Relaxed structures: P42/mnm CoF2(100) on P42/mnm SnO2(100)

1 cell of CoF2(100) on 1 of SnO2(100), with [001] along [001]; the film is strained by +2.6% and +0.8% in the plane and −2.7% along its normal. The learned potential PET-MAD placed the film on the substrate, for up to three pairs of terminations. DFT then relaxed up to 6 Å on each side of the interface, with the rest of the substrate held and the rest of the film rigid, and the same atoms of each slab alone.

The interface (8 Co, 16 F, 16 O and 8 Sn atoms), relaxed in r2SCAN+rVV10:
48
Lattice="3.2048 0 0 0 4.7519 0 0 0 50.4" pbc="T T F"
O 3.204 1.725 6.752
Sn 1.601 2.321 7.787
O 0 3.425 8.646
O 1.601 0.973 9.304
Sn 3.203 0.005 10.188
O 1.601 3.822 11.096
O 0 1.451 11.647
Sn 1.602 2.376 12.56
O 0 3.3 13.484
O 1.602 0.923 14.013
Sn 0 0 14.936
O 1.602 3.828 15.86
O 0 1.452 16.389
Sn 1.602 2.376 17.312
O 0 3.3 18.236
O 1.602 0.923 18.765
Sn 0 0 19.688
O 1.602 3.829 20.605
O 0 1.452 21.142
Sn 1.602 2.381 22.058
O 0 3.318 22.968
O 1.602 0.968 23.538
Sn 0 4.748 24.435
O 1.602 3.925 25.391
F 3.204 1.543 25.855
Co 1.602 2.574 26.779
F 0 3.418 27.738
F 1.603 1.076 28.1
Co 0 0.195 29.038
F 1.602 4.068 29.967
F 0 1.684 30.369
Co 1.603 2.576 31.294
F 0 3.477 32.211
F 1.603 1.098 32.628
Co 0.001 0.201 33.548
F 1.604 4.053 34.465
F 0.001 1.68 34.882
Co 1.603 2.576 35.802
F 0 3.477 36.718
F 1.603 1.098 37.136
Co 0.001 0.201 38.056
F 1.604 4.048 38.975
F 0.003 1.673 39.413
Co 1.605 2.579 40.334
F 0.002 3.506 41.244
F 1.603 1.191 41.748
Co 0.003 0.15 42.658
F 1.605 4.37 43.625

The strained slab of P42/mnm CoF2(100) alone (8 Co and 16 F atoms), relaxed in r2SCAN+rVV10:
24
Lattice="3.2048 0 0 0 4.7519 0 0 0 32" pbc="T T F"
F 0.001 1.984 7.051
Co 1.604 2.542 8.02
F 0.002 3.572 8.926
F 1.6 1.139 9.442
Co 3.203 0.215 10.347
F 1.6 4.054 11.254
F 0 1.683 11.702
Co 1.603 2.585 12.616
F 0 3.486 13.533
F 1.603 1.106 13.951
Co 0.001 0.209 14.87
F 1.604 4.061 15.787
F 0.001 1.689 16.205
Co 1.603 2.585 17.124
F 0 3.486 18.041
F 1.603 1.106 18.458
Co 0.001 0.209 19.378
F 1.604 4.056 20.298
F 0.003 1.681 20.736
Co 1.605 2.587 21.656
F 0.002 3.515 22.566
F 1.603 1.2 23.07
Co 0.003 0.159 23.98
F 1.605 4.379 24.947
